Relaxed structures from a DFT study of the etch step (*O)2SiF2 + CHF3(g) → (*O)SiF3 + *OCHF2 (CHF3 breaking the Si-O back bond; once the site has reacted with 1 HF) on α-cristobalite SiO2(101) with 4.9 single silanols per nm²

They can include metastable forms, forms that only their symmetry keeps from distorting, and reference structures, such as a clean host or a free molecule. Many lattices were held, and may come from another functional. Learned potentials proposed many of the starting structures, and made any amorphous part.

A slab (1 C, 5 F, 17 H, 63 O and 32 Si atoms), relaxed in r2SCAN+rVV10 with the first 40 atoms held:
118
Lattice="12.8567 0 0 -2.0524 12.6918 0 0 0 25" pbc="T T F"
H 7.08 2.814 6
H 3.353 5.987 6
H -0.375 9.16 6
H 8.755 12.333 6
H 1.73 0.184 6.474
H 10.859 3.357 6.474
H 7.132 6.53 6.474
H 3.405 9.703 6.474
O 5.86 1.102 7.332
O 2.133 4.275 7.332
O 11.262 7.448 7.332
O 7.535 10.621 7.332
Si 6.589 2.542 7.355
Si 2.862 5.715 7.355
Si -0.866 8.888 7.355
Si 8.264 12.061 7.355
Si 2.254 0.295 7.843
O 9.267 0.518 7.774
Si 11.383 3.467 7.843
O 5.539 3.691 7.774
Si 7.656 6.64 7.843
O 1.812 6.864 7.774
Si 3.929 9.813 7.843
O 10.941 10.037 7.774
O 0 2.816 7.898
O 9.129 5.989 7.898
O 5.402 9.162 7.898
O 1.675 12.335 7.898
Si 5.232 0.017 8.345
O 2.383 1.84 8.29
Si 1.505 3.19 8.345
O 11.512 5.013 8.29
Si 10.634 6.363 8.345
O 7.785 8.186 8.29
Si 6.907 9.536 8.345
O 4.058 11.358 8.29
O 7.806 2.577 8.414
O 4.078 5.75 8.414
O 0.351 8.923 8.414
O 9.481 12.096 8.414
Si 9.104 1.717 8.85
Si 10.775 11.238 8.845
O 10.41 2.67 8.871
Si 5.377 4.891 8.859
O 6.681 5.845 8.864
Si 1.65 8.062 8.853
O 2.95 9.025 8.867
O -0.77 12.187 8.869
O 1.567 3.939 9.765
O 10.682 7.026 9.812
O 6.947 10.167 9.826
O 5.199 0.593 9.869
O 1.466 7.459 10.339
O 10.523 10.665 10.328
O 8.917 1.135 10.36
O 5.212 4.296 10.357
O 0.534 2.083 11.198
Si 1.014 3.625 11.235
O 9.291 5.308 11.196
Si 10.042 6.741 11.26
O 5.609 8.452 11.313
Si 6.317 9.904 11.293
Si 4.615 0.452 11.365
O -0.162 4.663 11.622
O 9.002 7.912 11.636
O 5.177 10.995 11.639
O 1.883 11.71 11.613
H 5.414 11.928 11.589
O 11.185 0.855 11.731
O 3.571 1.638 11.706
Si 9.669 1.371 11.773
O -0.243 10.113 11.815
Si -1.711 10.783 11.814
Si 5.769 4.484 11.874
Si 1.998 7.604 11.863
O 7.248 3.861 12.043
O 3.483 7 12.024
O 9.662 2.912 12.226
O 5.93 0.685 12.344
Si -0.168 1.077 12.255
O 2.21 3.838 12.294
Si 8.779 4.265 12.331
O 5.881 6.039 12.27
O 2.098 9.156 12.301
O -1.501 12.327 12.257
O 11.226 6.743 12.364
Si 5.008 7.396 12.391
O 7.542 9.996 12.359
Si 1.205 10.491 12.435
Si -0.345 5.835 12.736
Si 3.395 2.856 12.778
O 0.965 6.781 12.808
Si 8.816 9.076 12.753
O 10.156 9.987 12.815
O 8.937 0.425 12.884
O 4.776 3.684 12.874
C 6.023 0.357 13.65
O -0.128 1.774 13.727
O 8.968 4.943 13.798
H 4.366 12.047 13.824
O 5.066 8.004 13.889
O 1.089 10.962 13.982
H 0.749 1.796 14.144
O 2.844 2.322 14.214
H 9.863 4.901 14.164
O -0.724 5.152 14.166
O 8.451 8.408 14.19
F 4.785 0.426 14.261
F 6.782 1.278 14.29
H -0.358 4.278 14.344
H 8.751 7.505 14.344
H 5.934 8.219 14.252
F 8.762 11.983 14.335
Si 7.336 12.638 14.348
H 0.881 10.287 14.632
H 3.401 1.687 14.676
F 6.323 11.574 14.897
F 9.449 1.153 15.345

A slab (1 C, 5 F, 17 H, 63 O and 32 Si atoms), relaxed in r2SCAN+rVV10 with the first 40 atoms held:
118
Lattice="12.8567 0 0 -2.0524 12.6918 0 0 0 25" pbc="T T F"
H 7.08 2.814 6
H 3.353 5.987 6
H -0.375 9.16 6
H 8.755 12.333 6
H 1.73 0.184 6.474
H 10.859 3.357 6.474
H 7.132 6.53 6.474
H 3.405 9.703 6.474
O 5.86 1.102 7.332
O 2.133 4.275 7.332
O 11.262 7.448 7.332
O 7.535 10.621 7.332
Si 6.589 2.542 7.355
Si 2.862 5.715 7.355
Si -0.866 8.888 7.355
Si 8.264 12.061 7.355
Si 2.254 0.294 7.843
O 9.266 0.518 7.774
Si 11.383 3.467 7.843
O 5.539 3.691 7.774
Si 7.656 6.64 7.843
O 1.812 6.864 7.774
Si 3.929 9.813 7.843
O 10.942 10.037 7.774
O 0 2.816 7.898
O 9.129 5.989 7.898
O 5.402 9.162 7.898
O 1.675 12.335 7.898
Si 5.232 0.017 8.345
O 2.383 1.84 8.29
Si 1.505 3.19 8.345
O 11.512 5.013 8.29
Si 10.634 6.363 8.345
O 7.785 8.186 8.29
Si 6.907 9.536 8.345
O 4.058 11.358 8.29
O 7.806 2.577 8.414
O 4.078 5.75 8.414
O 0.351 8.923 8.414
O 9.48 12.096 8.414
Si 9.098 1.715 8.845
Si 10.774 11.238 8.846
O 10.407 2.665 8.873
Si 5.38 4.892 8.854
O 6.681 5.849 8.864
Si 1.652 8.063 8.854
O 2.95 9.028 8.865
O -0.772 12.19 8.871
O 1.564 3.896 9.791
O 10.688 7.039 9.808
O 6.964 10.181 9.819
O 5.209 0.601 9.868
O 8.863 1.112 10.342
O 5.237 4.286 10.346
O 1.489 7.459 10.343
O 10.529 10.662 10.33
O 9.355 5.3 11.2
O 0.518 2.119 11.332
Si 1.048 3.64 11.29
Si 10.071 6.748 11.266
O 5.619 8.472 11.3
Si 6.333 9.917 11.283
Si 4.621 0.467 11.363
H 5.417 11.945 11.398
O 11.187 0.772 11.525
O 5.208 11.03 11.617
O 1.902 11.722 11.611
Si 9.696 1.333 11.711
O 3.597 1.66 11.718
O -0.1 4.712 11.665
O 9.007 7.895 11.653
Si 5.832 4.489 11.846
O -0.229 10.113 11.801
Si -1.702 10.767 11.816
Si 2.042 7.636 11.859
O 7.309 3.856 12.004
O 3.52 7.014 12.025
O 9.73 2.878 12.146
Si 12.615 1.031 12.24
O 5.938 6.051 12.218
O 2.263 3.847 12.329
Si 8.847 4.227 12.305
O 2.152 9.198 12.251
O -1.519 12.311 12.282
O 5.937 0.694 12.351
O 11.259 6.776 12.364
Si 5.051 7.395 12.375
O 7.554 9.998 12.355
Si 1.21 10.496 12.427
Si 3.465 2.879 12.804
Si -0.299 5.898 12.76
O 1.01 6.841 12.825
Si 8.821 9.072 12.755
O 10.171 9.964 12.814
O 9.008 0.431 12.886
O 4.851 3.703 12.858
C 6.093 0.293 13.618
O 12.436 1.661 13.731
H 4.504 12.004 13.723
O 9.036 4.842 13.796
O 5.144 7.986 13.879
O 0.955 10.859 13.98
H 9.936 4.822 14.152
O -0.688 5.257 14.207
H 6.027 8.153 14.234
O 8.421 8.442 14.2
F 4.851 0.228 14.277
F 6.786 1.224 14.309
O 3.036 2.365 14.276
Si 7.39 12.64 14.348
F 8.81 11.965 14.352
H 12.676 1.097 14.471
H -0.139 4.538 14.538
H 8.875 7.641 14.482
H 1.638 11.333 14.46
H 3.665 1.811 14.746
F 6.369 11.584 14.897
F 9.513 1.146 15.357
